Relaxed crystal structures

La2TeBr2 (R-3m), relaxed in vdW-DF3-opt2:
{"group": "R-3m", "cell": {"a": 4.377, "c": 30.463}, "sites": [["Te", "3a", 0, 0, 0], ["La", "6c", 0, 0, 0.3944], ["Br", "6c", 0, 0, 0.2138]]}

La3Te2Br2 (R-3m), relaxed in vdW-DF3-opt2:
{"group": "R-3m", "cell": {"a": 4.406, "c": 41.938}, "sites": [["La", "3a", 0, 0, 0], ["La", "6c", 0, 0, 0.4242], ["Te", "6c", 0, 0, 0.2871], ["Br", "6c", 0, 0, 0.1327]]}

La2TeBr2 (P-3m1), relaxed in vdW-DF3-opt2:
{"group": "P-3m1", "cell": {"a": 4.401, "c": 10.045}, "sites": [["Te", "1a", 0, 0, 0], ["La", "2d", "1/3", "2/3", 0.1832], ["Br", "2d", "2/3", "1/3", 0.3585]]}

ThTe2I2 (C2/m), relaxed in vdW-DF3-opt2:
{"group": "C2/m", "cell": {"a": 7.582, "b": 14.36, "c": 7.65, "beta": 110.43}, "sites": [["Th", "4g", 0, 0.1419, 0], ["Te", "4i", 0.348, 0, 0.1204], ["Te", "4i", 0.1302, 0, 0.3478], ["I", "8j", 0.2679, 0.2929, 0.2576]]}

LaThI6 (R3), relaxed in vdW-DF3-opt2:
{"group": "R3", "cell": {"a": 7.523, "c": 21.131}, "sites": [["La", "3a", 0, 0, 0.1667], ["Th", "3a", 0, 0, 0.8334], ["I", "9b", 0.3425, 0.3477, 0.0789], ["I", "9b", 0.6757, 0.6628, 0.9215]]}
